Relaxed surfaces of PtCuBe4 (F-43m)

Miller indices refer to the conventional cell with roughly a = 6.0 Å. A slab's termination, or an adsorbate's site, needn't be the most stable one. Unless it was free, the lattice is the bulk crystal's, which may come from another functional.

A (111) slab (16 Be, 4 Cu and 4 Pt atoms), relaxed in r2SCAN with the first 8 atoms held:
24
Lattice="4.3032 0 0 -2.1516 3.7267 0 0 0 26.9584" pbc="T T F"
Be 2.152 1.242 11.057
Pt 0 2.484 11.502
Be 1.071 0.619 12.821
Be 3.232 0.619 12.821
Be 2.152 2.49 12.821
Cu 0 2.484 14.137
Be 0 0 14.571
Pt 2.152 1.242 15.015
Cu 2.152 1.242 7.35
Be 0 2.484 7.504
Pt 0 0 8.053
Be 2.152 0.004 9.324
Be 1.08 1.861 9.324
Be 3.224 1.861 9.324
Cu 0 0 10.685
Be 0 1.246 16.332
Be -1.072 3.104 16.332
Be 1.072 3.104 16.332
Cu 2.152 1.242 17.604
Be 0 2.484 18.076
Pt 0 0 18.653
Be 2.152 0.063 19.694
Be 1.13 1.832 19.694
Be 3.173 1.832 19.694

A (100) slab (40 Be, 10 Cu and 10 Pt atoms), relaxed in r2SCAN:
60
Lattice="6.0856 0 0 0 6.0856 0 0 0 29.434" pbc="T T F"
Cu 4.564 1.521 7.44
Be 2.289 0.86 7.993
Be 0.754 2.182 7.993
Be 5.225 3.796 7.994
Be 3.903 5.332 7.994
Pt 2.976 3.108 8.628
Pt 0.067 6.02 8.628
Be 0.763 3.805 9.376
Be 2.28 5.323 9.376
Be 3.789 0.747 9.454
Be 5.339 2.296 9.454
Cu 1.521 1.521 10.171
Cu 4.564 4.564 10.167
Be 5.332 0.753 10.929
Be 3.796 2.29 10.929
Be 2.282 3.804 10.909
Be 0.761 5.324 10.909
Pt 3.05 0.005 11.68
Pt 6.078 3.037 11.68
Be 0.762 0.755 12.435
Be 2.281 2.288 12.435
Be 3.798 3.804 12.435
Be 5.331 5.324 12.435
Cu 4.564 1.521 13.204
Cu 1.521 4.564 13.182
Be 2.288 0.757 13.96
Be 0.755 2.286 13.96
Be 5.329 3.797 13.96
Be 3.799 5.332 13.96
Pt 0.006 0 14.717
Pt 3.037 3.043 14.717
Be 3.799 0.754 15.474
Be 5.329 2.289 15.474
Be 0.755 3.8 15.474
Be 2.288 5.329 15.474
Cu 4.564 4.564 16.23
Cu 1.521 1.521 16.252
Be 5.331 0.761 16.999
Be 3.798 2.282 16.999
Be 2.281 3.798 16.999
Be 0.762 5.33 16.999
Pt 6.078 3.048 17.754
Pt 3.05 6.08 17.754
Be 0.761 0.761 18.525
Be 2.282 2.282 18.525
Be 3.796 3.796 18.505
Be 5.332 5.333 18.505
Cu 4.564 1.521 19.267
Cu 1.521 4.564 19.263
Be 5.339 3.79 19.98
Be 3.789 5.339 19.98
Be 2.28 0.762 20.058
Be 0.763 2.281 20.058
Pt 0.067 0.065 20.806
Pt 2.976 2.977 20.806
Be 3.903 0.754 21.44
Be 5.225 2.289 21.44
Be 0.754 3.903 21.441
Be 2.289 5.225 21.441
Cu 4.564 4.564 21.994

A (311) slab (24 Be, 6 Cu and 6 Pt atoms), relaxed in r2SCAN with the first 14 atoms held:
36
Lattice="4.3032 0 0 -2.1516 7.136 0 0 0 24.5402" pbc="T T F"
Be 2.152 4.547 10.091
Pt 2.152 0.649 10.78
Be 1.071 2.918 11.012
Be 3.232 2.918 11.012
Be 2.152 6.485 11.004
Cu 0 5.19 11.238
Be 0 1.303 11.926
Pt 2.152 4.541 12.615
Be 0 3.241 12.839
Be -1.071 6.81 12.847
Be 1.071 6.81 12.847
Cu 2.152 1.946 13.073
Be 0 5.195 13.76
Pt 0 1.297 14.45
Pt 0 0.016 7.321
Be -0.002 5.681 7.343
Be 1.023 2.241 7.474
Be 3.279 2.241 7.473
Cu 2.151 4.566 7.66
Be 2.151 0.628 8.166
Pt -0.001 3.885 8.873
Be 2.151 2.601 9.173
Be -1.077 6.164 9.186
Be 1.078 6.164 9.186
Cu 0 1.351 9.516
Be 1.08 3.573 14.692
Be 3.223 3.574 14.692
Be 0.001 7.117 14.705
Cu 2.151 5.833 14.892
Be 2.151 1.93 15.554
Pt -0.001 5.223 16.34
Be 1.044 0.323 16.503
Be 3.259 0.323 16.503
Be 2.151 3.903 16.546
Cu 0 2.623 16.644
Be 2.15 5.822 17.266

A (110) slab (20 Be, 5 Cu and 5 Pt atoms), relaxed in r2SCAN with the first 12 atoms held:
30
Lattice="4.3032 0 0 0 6.0856 0 0 0 23.9066" pbc="T T F"
Be 0 2.285 10.342
Be 2.152 5.328 10.333
Pt 0 0 11.413
Cu 2.152 1.521 11.413
Be 1.071 3.8 11.413
Be 3.232 3.8 11.413
Be 0 2.285 12.484
Be 2.152 5.328 12.493
Be 1.08 0.758 13.565
Be 3.223 0.758 13.565
Pt 2.152 3.043 13.565
Cu 0 4.564 13.565
Cu 2.152 1.566 7.201
Be 1.047 3.884 7.237
Be 3.256 3.884 7.237
Pt 0 6.044 7.293
Be 0 2.261 8.1
Be 2.152 5.428 8.107
Be 1.079 0.766 9.296
Be 3.224 0.766 9.296
Pt 2.152 3.06 9.269
Cu 0 4.498 9.347
Be 0 2.339 14.622
Be 2.152 5.28 14.599
Pt 0 6.041 15.749
Cu 2.152 1.671 15.782
Be 1.064 3.832 15.775
Be 3.239 3.832 15.775
Be 2.152 5.717 16.644
Be 0 1.961 16.666

A (211) slab (36 Be, 9 Cu and 9 Pt atoms), relaxed in r2SCAN with the first 22 atoms held:
54
Lattice="4.3032 0 0 0 10.5406 0 0 0 25.4052" pbc="T T F"
Cu 0 0.878 10.842
Be 2.152 2.194 10.837
Pt 0 3.514 10.842
Be 0 7.472 10.842
Be 1.08 5.708 11.466
Be 3.223 5.708 11.466
Pt 2.152 0 12.084
Be 2.152 3.958 12.084
Cu 2.152 7.905 12.084
Be 0 9.221 12.079
Be 1.071 2.194 12.708
Be 3.232 2.194 12.708
Be 0 0.445 13.326
Cu 0 4.392 13.326
Be 2.152 5.708 13.321
Pt 0 7.027 13.326
Be 1.08 9.221 13.95
Be 3.223 9.221 13.95
Cu 2.152 0.878 14.569
Be 0 2.194 14.563
Pt 2.152 3.514 14.569
Be 2.152 7.472 14.569
Be 0 1.977 7.141
Cu 2.152 0.897 7.346
Pt 2.152 3.489 7.333
Be 1.128 5.654 7.859
Be 3.175 5.654 7.859
Be 0 3.934 8.265
Be 2.152 9.171 8.252
Cu 0 7.886 8.41
Pt 0 10.48 8.385
Be 1.08 2.196 9.014
Be 3.223 2.196 9.014
Pt 2.152 7.054 9.517
Be 2.152 0.434 9.637
Be 0 5.711 9.595
Cu 2.152 4.443 9.723
Be 1.08 9.2 10.227
Be 3.223 9.2 10.227
Be 1.073 5.713 15.204
Be 3.23 5.713 15.204
Be 0 3.958 15.758
Cu 0 7.937 15.751
Be 2.152 9.201 15.814
Pt 0 0.088 15.982
Be 1.11 2.218 16.403
Be 3.193 2.218 16.403
Be 2.152 0.453 16.915
Cu 2.152 4.4 16.972
Be 0 5.684 17.076
Pt 2.152 7.02 17.075
Be 1.036 9.124 17.566
Be 3.267 9.124 17.566
Be 0 7.433 18.109

A (210) slab (64 Be, 16 Cu and 16 Pt atoms), relaxed in r2SCAN:
96
Lattice="6.0856 0 0 0 13.6078 0 0 0 25.1062" pbc="T T F"
Cu 4.727 1.988 7.379
Be 2.244 1 7.612
Be 3.545 4.409 7.589
Be 5.273 7.776 7.627
Be 0.465 11.279 7.616
Pt 0.152 13.552 7.928
Pt 3.196 6.739 7.968
Be 0.785 2.395 8.125
Be 5.357 5.738 8.103
Be 2.302 12.56 8.141
Be 3.885 9.171 8.194
Cu 1.428 4.794 8.455
Cu 4.478 11.551 8.486
Be 3.892 0.252 8.723
Be 0.84 7.061 8.72
Be 5.306 3.73 8.83
Be 2.266 10.532 8.858
Pt 2.963 2.747 9.046
Pt 0.026 9.496 8.972
Be 2.276 8.503 9.449
Be 5.345 1.692 9.536
Be 3.833 5.111 9.555
Be 0.795 11.902 9.569
Cu 1.608 0.685 9.934
Cu 4.658 7.52 9.944
Be 0.754 3.085 10.162
Be 2.278 6.463 10.199
Be 3.775 9.876 10.18
Be 5.326 13.249 10.202
Pt 6.069 5.418 10.531
Pt 3.04 12.218 10.546
Be 3.8 1.003 10.844
Be 0.765 7.829 10.827
Be 2.283 4.435 10.878
Be 5.329 11.23 10.889
Cu 4.518 3.369 11.143
Cu 1.466 10.18 11.143
Be 2.291 2.383 11.526
Be 3.789 5.789 11.546
Be 5.327 9.181 11.543
Be 0.751 12.579 11.557
Pt 6.085 1.37 11.878
Pt 3.032 8.182 11.873
Be 2.289 0.346 12.233
Be 0.766 3.73 12.226
Be 5.341 7.147 12.216
Be 3.811 10.537 12.23
Cu 1.523 6.123 12.542
Cu 4.565 12.928 12.564
Be 3.808 1.714 12.88
Be 5.332 5.097 12.873
Be 0.768 8.514 12.876
Be 2.298 11.904 12.89
Pt 3.042 4.073 13.228
Pt 6.075 10.868 13.234
Be 3.794 6.472 13.55
Be 5.334 3.06 13.58
Be 2.284 9.87 13.563
Be 0.746 13.262 13.561
Cu 1.475 2.075 13.963
Cu 4.509 8.87 13.964
Be 5.325 1.008 14.228
Be 2.286 7.82 14.217
Be 0.757 4.441 14.262
Be 3.808 11.222 14.279
Pt 3.026 0.025 14.575
Pt 6.083 6.833 14.56
Be 3.797 2.358 14.944
Be 2.284 5.802 14.904
Be 0.732 9.175 14.927
Be 5.321 12.588 14.907
Cu 4.651 4.758 15.172
Cu 1.615 11.531 15.163
Be 3.838 7.149 15.538
Be 0.791 0.332 15.551
Be 2.303 3.751 15.57
Be 5.319 10.548 15.657
Pt 6.006 2.697 16.061
Pt 3.069 9.555 16.134
Be 5.309 8.518 16.249
Be 2.263 1.713 16.277
Be 0.849 5.191 16.384
Be 3.883 11.99 16.387
Cu 1.436 7.5 16.62
Cu 4.47 0.649 16.651
Be 0.843 9.88 16.913
Be 3.828 3.048 16.981
Be 5.345 6.491 16.965
Be 2.314 13.313 17.004
Pt 0.154 12.312 17.139
Pt 3.195 5.498 17.179
Be 0.502 1.034 17.517
Be 5.287 4.443 17.494
Be 3.507 7.772 17.49
Be 2.231 11.275 17.479
Cu 1.684 3.455 17.728
